Relaxed point defects in KCB4N3 (P63/mmc)

Each is one defect in a periodic cell, named by the atoms that it adds and removes. Nearby atoms may have rearranged, and its site needn't be the most stable one. Unless it was free, the lattice is the bulk crystal's, which may come from another functional.

One N vacancy (B32C8K8N23, net moment 1 μB), relaxed in r2SCAN:
71
Lattice="-10.2365 0 0 5.1183 -8.8651 0 0 0 10.6531" pbc="T T T"
N -3.843 -8.418 2.663
N -1.276 -8.418 2.663
N 1.272 -8.414 2.663
N 3.847 -8.414 2.663
B -5.116 -7.682 2.663
B -2.559 -7.723 2.663
B -0.002 -7.682 2.663
B 2.559 -7.678 2.663
C -5.045 -6.209 2.663
C -0.073 -6.209 2.663
N 2.559 -6.197 2.663
B -6.362 -5.473 2.663
B -3.742 -5.475 2.663
B -1.376 -5.475 2.663
B 1.244 -5.473 2.663
N -6.389 -4 2.663
N -3.801 -3.997 2.663
N -1.317 -3.997 2.663
N 1.271 -4 2.663
B -7.677 -3.26 2.663
B -5.105 -3.258 2.663
B -0.013 -3.258 2.663
B -2.559 -3.222 2.663
C -7.677 -1.782 2.663
N -5.114 -1.77 2.663
C -2.559 -1.753 2.663
N -0.004 -1.77 2.663
B -8.958 -1.046 2.663
B -6.397 -1.046 2.663
B -3.84 -1.024 2.663
B -1.279 -1.024 2.663
K 2.559 -4.594 5.34
K -10.165 -0.046 5.337
K -5.19 -0.046 5.337
K -2.559 -4.434 5.353
B -3.836 -8.195 7.99
B -1.282 -8.195 7.99
B 1.28 -8.196 7.99
B 3.838 -8.196 7.99
N -5.117 -7.463 7.99
C -2.559 -7.457 7.99
N -0.001 -7.463 7.99
C 2.559 -7.458 7.99
B -5.117 -5.98 7.99
B -2.559 -5.981 7.99
B -0.002 -5.98 7.99
B 2.559 -5.983 7.99
N -6.402 -5.239 7.99
N -3.834 -5.238 7.99
N -1.284 -5.238 7.99
N 1.284 -5.239 7.99
B -6.397 -3.763 7.99
B -3.841 -3.762 7.99
B -1.278 -3.762 7.99
B 1.278 -3.763 7.99
N -7.677 -3.031 7.99
C -5.118 -3.025 7.99
N -2.559 -3.029 7.99
C 0 -3.025 7.99
B -7.677 -1.548 7.99
B -5.118 -1.549 7.99
B -2.559 -1.546 7.99
B -0.001 -1.549 7.99
N -8.961 -0.806 7.99
N -6.394 -0.806 7.99
N -3.844 -0.805 7.99
N -1.275 -0.805 7.99
K 2.559 -4.594 10.64
K -2.559 -4.434 10.626
K -10.165 -0.046 10.642
K -5.19 -0.046 10.642
